Relaxed structures from a DFT study of interstitial Na at the antiphase boundary on (110) in InP (F-43m)

They can include metastable forms and reference structures, such as a clean host or a free molecule. Learned potentials proposed many of the starting structures, and made any amorphous part.

A guest at one site (In96NaP96, charge +1), relaxed in r2SCAN:
193
Lattice="0 11.8138 0 -12.5304 0 0 0 0 33.4291" pbc="T T T"
P -12.523 4.757 1.006
P -8.347 4.756 1.009
P -4.17 4.757 1.009
P -12.523 10.663 1.008
P -8.346 10.663 1.009
P -4.17 10.663 1.009
In -10.435 3.285 1.094
In -6.258 3.284 1.089
In -2.081 3.285 1.094
In -10.435 9.191 1.088
In -6.258 9.191 1.095
In -2.081 9.191 1.088
In -12.523 0.336 3.085
In -8.346 0.337 3.085
In -4.17 0.337 3.085
In -12.523 6.245 3.081
In -8.347 6.244 3.085
In -4.17 6.244 3.085
P -10.435 1.808 3.182
P -6.258 1.809 3.179
P -2.081 1.808 3.182
P -10.435 7.716 3.178
P -6.258 7.715 3.183
P -2.082 7.716 3.178
P -12.524 4.772 5.151
P -8.347 4.772 5.156
P -4.17 4.772 5.156
P -12.524 10.678 5.155
P -8.347 10.679 5.155
P -4.17 10.679 5.155
In -10.435 3.308 5.273
In -6.258 3.309 5.271
In -2.082 3.308 5.273
In -10.435 9.215 5.27
In -6.258 9.215 5.274
In -2.082 9.215 5.27
In -12.524 0.196 7.332
In -8.347 0.196 7.332
In -4.171 0.196 7.332
In -12.524 6.104 7.326
In -8.348 6.103 7.333
In -4.17 6.103 7.332
P -10.435 1.73 7.354
P -6.259 1.732 7.353
P -2.083 1.73 7.354
P -10.436 7.638 7.351
P -6.259 7.638 7.355
P -2.082 7.639 7.351
P -10.436 2.712 9.342
P -6.259 2.714 9.341
P -2.082 2.712 9.342
P -10.436 8.622 9.339
P -6.259 8.62 9.343
P -2.083 8.622 9.339
In -12.524 4.247 9.35
In -8.348 4.248 9.361
In -4.17 4.248 9.361
In -12.524 10.157 9.361
In -8.347 10.156 9.36
In -4.172 10.156 9.36
In -10.436 1.135 11.423
In -6.26 1.137 11.421
In -2.084 1.135 11.423
In -10.436 7.044 11.417
In -6.26 7.041 11.422
In -2.084 7.044 11.417
P -12.525 5.581 11.524
P -8.349 5.579 11.539
P -4.171 5.579 11.539
P -12.525 11.486 11.54
P -8.347 11.486 11.538
P -4.173 11.486 11.539
P -10.436 2.633 13.519
P -6.26 2.64 13.514
P -2.084 2.633 13.519
P -10.435 8.543 13.511
P -6.26 8.539 13.518
P -2.085 8.543 13.511
In -12.525 4.104 13.585
In -8.35 4.109 13.609
In -4.171 4.109 13.609
In -12.525 10.013 13.609
In -8.346 10.013 13.608
In -4.174 10.013 13.608
In -10.435 1.153 15.607
In -6.26 1.169 15.603
In -2.086 1.153 15.607
In -10.431 7.067 15.598
In -6.261 7.068 15.61
In -2.09 7.067 15.598
P -12.526 5.6 15.652
P -8.347 5.59 15.692
P -4.174 5.59 15.692
P -12.526 11.499 15.688
P -8.342 11.504 15.683
P -4.179 11.504 15.683
P -10.434 2.626 17.711
P -6.26 2.635 17.709
P -2.087 2.626 17.711
In -12.526 4.088 17.694
P -6.26 8.545 17.709
P -10.429 8.568 17.681
P -2.092 8.568 17.681
In -8.351 4.107 17.77
In -4.17 4.107 17.77
In -12.526 10.03 17.775
In -8.34 10.035 17.767
In -4.181 10.035 17.768
P -12.526 5.685 19.709
In -10.442 1.163 19.799
In -6.261 1.154 19.781
In -2.079 1.163 19.799
In -6.26 7.033 19.76
In -10.395 7.107 19.752
In -2.126 7.107 19.752
P -8.356 5.574 19.878
P -4.165 5.574 19.878
P -12.526 11.498 19.884
P -8.352 11.499 19.885
P -4.169 11.499 19.885
In -12.526 4.24 21.721
P -6.26 8.486 21.846
P -10.466 2.635 21.897
P -6.26 2.617 21.868
P -2.054 2.635 21.897
P -10.453 8.528 21.865
P -2.067 8.528 21.865
In -8.34 9.948 21.926
In -4.18 9.948 21.927
In -8.353 4.088 21.975
In -4.168 4.088 21.975
In -12.525 10.028 21.984
P -12.525 5.672 24.037
In -10.429 7.204 24.047
In -6.26 7.196 24.045
In -2.091 7.204 24.047
In -10.226 1.196 24.078
In -2.292 1.195 24.079
In -6.259 1.306 24.055
Na -12.525 2.763 24.076
P -8.347 5.659 24.067
P -4.172 5.659 24.067
P -8.249 11.462 24.067
P -4.269 11.462 24.068
P -12.524 11.617 24.084
In -10.335 3.129 26.148
In -6.259 3.142 26.102
In -2.183 3.129 26.148
P -12.524 4.666 26.05
P -8.318 4.71 26.072
P -4.2 4.709 26.072
In -10.447 9.046 26.087
In -6.26 9.006 26.114
In -2.072 9.046 26.087
P -12.525 10.603 26.061
P -8.335 10.556 26.09
P -4.184 10.556 26.09
In -12.524 0.338 28.166
In -8.334 0.335 28.175
In -4.184 0.335 28.176
In -12.524 6.246 28.182
In -8.349 6.262 28.184
In -4.168 6.261 28.184
P -10.429 1.797 28.297
P -6.259 1.817 28.274
P -2.089 1.797 28.297
P -10.442 7.719 28.264
P -6.258 7.713 28.298
P -2.075 7.719 28.264
P -12.524 4.747 30.256
P -8.348 4.756 30.257
P -4.169 4.756 30.257
P -12.524 10.665 30.253
P -8.348 10.658 30.258
P -4.169 10.658 30.258
In -10.431 3.283 30.37
In -6.258 3.286 30.359
In -2.086 3.283 30.371
In -10.439 9.188 30.353
In -6.258 9.192 30.371
In -2.077 9.188 30.353
In -12.523 0.327 32.357
In -8.346 0.327 32.356
In -4.17 0.328 32.356
P -10.435 1.8 32.433
P -6.258 1.801 32.424
P -2.081 1.8 32.433
In -12.523 6.236 32.355
In -8.347 6.236 32.358
In -4.169 6.236 32.358
P -10.436 7.709 32.423
P -6.258 7.707 32.434
P -2.081 7.709 32.423

A guest at one site (In96NaP96, charge +1), relaxed in r2SCAN:
193
Lattice="0 11.8138 0 -12.5304 0 0 0 0 33.4291" pbc="T T T"
In -10.439 3.28 1.032
In -2.092 3.28 1.032
P 0 4.75 0.991
P -8.351 4.751 0.98
P -4.18 4.751 0.98
In -6.266 9.183 1.044
P -8.353 10.654 0.979
P -4.178 10.654 0.979
P 0 10.658 0.985
In -6.265 3.275 1.053
In -10.443 9.183 1.058
In -2.088 9.183 1.058
In -8.336 0.31 3.05
In -4.195 0.31 3.05
In -8.345 6.243 3.037
In -4.186 6.243 3.037
In 0 6.252 3.043
In 0 0.319 3.056
P -10.431 1.779 3.119
P -2.1 1.779 3.119
P -6.265 1.802 3.159
P -10.437 7.706 3.163
P -6.265 7.718 3.15
P -2.094 7.706 3.163
P -8.318 4.8 5.14
P -4.213 4.8 5.14
P 0 4.766 5.138
P 0 10.646 5.124
P -8.347 10.664 5.139
P -4.184 10.664 5.139
In -10.34 3.292 5.154
In -6.265 3.288 5.249
In -2.191 3.292 5.154
In -10.431 9.197 5.253
In -6.265 9.185 5.255
In -2.1 9.196 5.253
Na 0 3.13 7.209
In -8.286 0.124 7.341
In -4.244 0.124 7.34
In 0 0.06 7.338
P -10.379 1.664 7.35
P -2.152 1.663 7.35
In -8.349 6.086 7.348
In -4.181 6.086 7.348
P -6.265 1.733 7.352
In 0 6.158 7.365
P -10.425 7.645 7.365
P -6.265 7.628 7.361
P -2.105 7.645 7.365
P -10.452 2.702 9.348
P -2.079 2.702 9.348
P -6.266 2.695 9.352
In -8.354 4.231 9.376
In -4.178 4.231 9.376
P -10.432 8.603 9.367
P -6.266 8.584 9.364
P -2.1 8.603 9.367
In -8.34 10.132 9.406
In -4.193 10.132 9.406
In -0.001 10.112 9.432
In -0.001 4.407 9.608
In -10.444 1.13 11.451
In -6.266 1.129 11.453
In -2.088 1.13 11.451
In -6.266 7.018 11.459
In -10.397 7.066 11.484
In -2.136 7.066 11.484
P -8.353 5.55 11.56
P -4.179 5.55 11.56
P -8.355 11.479 11.564
P -4.177 11.479 11.564
P -0.001 11.478 11.571
P -0.001 5.667 11.729
P -10.44 2.617 13.546
P -6.266 2.621 13.541
P -2.093 2.617 13.546
P -6.266 8.529 13.536
P -10.432 8.55 13.565
P -2.1 8.55 13.565
In -8.354 4.093 13.652
In -4.179 4.093 13.652
In -0.001 4.066 13.719
In -8.344 10.017 13.654
In -4.188 10.017 13.654
In -0.001 10.008 13.654
In -6.266 1.154 15.65
In -6.266 7.055 15.641
In -10.44 1.141 15.65
In -2.092 1.141 15.65
P -8.353 5.578 15.716
P -4.179 5.578 15.716
In -10.439 7.053 15.654
In -2.094 7.053 15.654
P -8.349 11.49 15.724
P -4.184 11.49 15.724
P -0.001 11.487 15.722
P -0.001 5.585 15.75
P -10.443 2.626 17.729
P -6.266 2.63 17.731
P -2.09 2.626 17.729
P -10.442 8.533 17.733
P -6.266 8.53 17.726
P -2.091 8.533 17.733
In -8.355 4.1 17.811
In -4.177 4.1 17.811
In -0.001 4.096 17.834
In -8.352 10.004 17.813
In -4.18 10.004 17.813
In -0.001 10.003 17.814
In -10.442 1.139 19.804
In -6.266 1.141 19.805
In -2.09 1.139 19.804
In -10.442 7.048 19.809
In -6.266 7.046 19.803
In -2.09 7.048 19.809
P -8.355 5.576 19.9
P -4.177 5.576 19.9
P -0.001 5.578 19.914
P -8.353 11.482 19.901
P -4.179 11.482 19.901
P -0.001 11.483 19.9
P -10.443 2.612 21.874
P -6.266 2.613 21.875
P -2.09 2.612 21.874
P -10.443 8.522 21.878
P -6.266 8.52 21.873
P -2.09 8.522 21.878
In -8.355 4.076 21.991
In -4.178 4.076 21.991
In -0.001 4.074 22
In -8.354 9.984 21.992
In -4.179 9.984 21.992
In -0.001 9.984 21.993
In -6.266 7.189 24.049
In -10.443 1.282 24.05
In -6.266 1.283 24.051
In -2.09 1.282 24.05
P -8.355 5.655 24.071
P -4.178 5.655 24.071
P -0.001 5.655 24.076
In -10.443 7.189 24.053
In -2.09 7.189 24.053
P -8.354 11.562 24.072
P -4.178 11.562 24.072
P -0.001 11.562 24.072
In -10.443 3.139 26.076
In -6.265 3.139 26.078
In -2.088 3.139 26.076
P -8.354 4.673 26.059
P -4.177 4.673 26.059
P 0 4.674 26.064
In -10.442 9.045 26.079
In -6.265 9.045 26.076
In -2.089 9.045 26.079
P -8.354 10.58 26.06
P -4.177 10.58 26.06
P 0 10.579 26.06
In -8.354 0.346 28.137
In -4.177 0.346 28.137
In 0 0.345 28.137
In -8.354 6.253 28.136
In -4.177 6.253 28.136
In 0 6.254 28.14
P -10.443 1.808 28.252
P -6.266 1.809 28.256
P -2.088 1.808 28.252
P -10.442 7.716 28.258
P -6.266 7.716 28.254
P -2.089 7.716 28.258
P -8.354 4.754 30.229
P -4.177 4.754 30.229
P 0 4.756 30.235
P -8.354 10.661 30.231
P -4.177 10.661 30.231
P 0 10.659 30.231
In -10.443 3.284 30.317
In -6.266 3.282 30.324
In -2.088 3.284 30.317
In -10.442 9.189 30.327
In -6.266 9.19 30.322
In -2.089 9.189 30.327
In -8.353 0.324 32.316
In -4.178 0.324 32.316
In 0 0.323 32.317
In -8.354 6.232 32.314
In -4.177 6.232 32.314
In 0 6.233 32.322
P -10.443 1.795 32.392
P -6.266 1.797 32.403
P -2.088 1.795 32.392
P -10.442 7.704 32.406
P -6.266 7.702 32.397
P -2.089 7.704 32.406
